Relaxed structures: In0.125Ga0.875P/GaAs0.1875P0.8125 on GaP(001)

Each layer is strained to the substrate's lattice, and an alloy is one quasirandom cell.

A superlattice of the two layers (As5Ga44In4P43), relaxed in r2SCAN:
96
Lattice="7.6863 0 0 0 7.6863 0 0 0 33.1587" pbc="T T T"
Ga 0.013 3.908 0.712
Ga 3.833 3.867 0.685
In 0.03 7.627 0.702
Ga 3.815 7.662 0.676
P 5.76 3.95 2.021
P 1.93 3.856 2.101
P 5.663 7.58 2.086
P 2.023 7.685 2.19
Ga 1.942 1.944 3.507
In 5.758 1.938 3.488
Ga 1.948 5.751 3.516
Ga 5.738 5.75 3.512
P 0.093 1.923 4.942
P -0.001 5.766 4.861
P 3.844 5.752 4.901
P 3.76 1.932 4.965
Ga 0.016 3.861 6.263
Ga 3.83 3.856 6.27
Ga 0.017 7.67 6.266
Ga 3.829 7.673 6.273
P 5.766 0.002 7.623
P 5.754 3.845 7.601
P 1.935 3.857 7.623
P 1.922 7.676 7.645
Ga 1.938 1.938 8.979
Ga 5.748 1.938 8.98
Ga 1.937 5.753 8.976
Ga 5.747 5.751 8.977
P 0.002 2.013 10.297
P 0.012 5.683 10.276
P 3.84 1.919 10.382
P 3.826 5.769 10.359
Ga 0.025 3.862 11.726
Ga 3.823 3.859 11.732
Ga 3.822 7.671 11.748
In 0.02 7.68 11.752
P 5.769 3.932 13.035
P 1.923 3.842 13.144
P 2.016 0.007 13.243
P 5.666 7.595 13.157
Ga 1.937 5.745 14.55
Ga 5.75 5.726 14.532
Ga 1.946 1.945 14.568
In 5.75 1.959 14.55
P 3.85 5.729 15.917
P 7.681 5.751 15.896
P 0.092 1.934 15.995
P 3.759 1.95 16.035
Ga 0.024 3.866 17.326
Ga 3.867 7.651 17.275
Ga 7.663 7.664 17.281
Ga 3.822 3.876 17.352
P 1.921 3.878 18.723
P 5.767 3.857 18.661
As 1.927 7.65 18.704
P 5.76 7.672 18.662
Ga 5.726 1.931 19.998
Ga 5.765 5.754 20.049
Ga 1.964 1.959 20.062
Ga 1.92 5.726 20.15
P 3.864 1.935 21.432
As 7.668 1.933 21.432
P 3.87 5.75 21.452
P 7.659 5.748 21.454
Ga 3.891 0.002 22.781
Ga 3.855 3.84 22.827
Ga 7.639 7.646 22.814
Ga 7.672 3.878 22.863
P 1.926 3.848 24.2
P 5.757 3.845 24.204
As 1.926 7.681 24.194
P 5.759 7.681 24.2
Ga 5.767 1.925 25.55
Ga 1.916 1.96 25.597
Ga 1.923 5.725 25.607
Ga 5.76 5.757 25.558
P 3.859 1.925 26.92
P 7.666 1.933 26.938
P 7.668 5.749 26.944
P 3.858 5.758 26.925
Ga 7.638 0.002 28.282
Ga 3.86 3.844 28.272
Ga 7.667 3.836 28.325
Ga 3.885 7.682 28.265
P 1.951 3.836 29.629
As 1.929 0.001 29.673
P 5.732 3.844 29.669
P 5.75 7.68 29.687
Ga 5.697 1.933 31.03
Ga 1.943 5.698 31.04
Ga 1.987 1.982 31.052
Ga 5.739 5.746 31.051
P 0.013 5.665 32.344
As 7.681 2.02 32.393
P 3.823 5.757 32.441
P 3.845 1.928 32.487
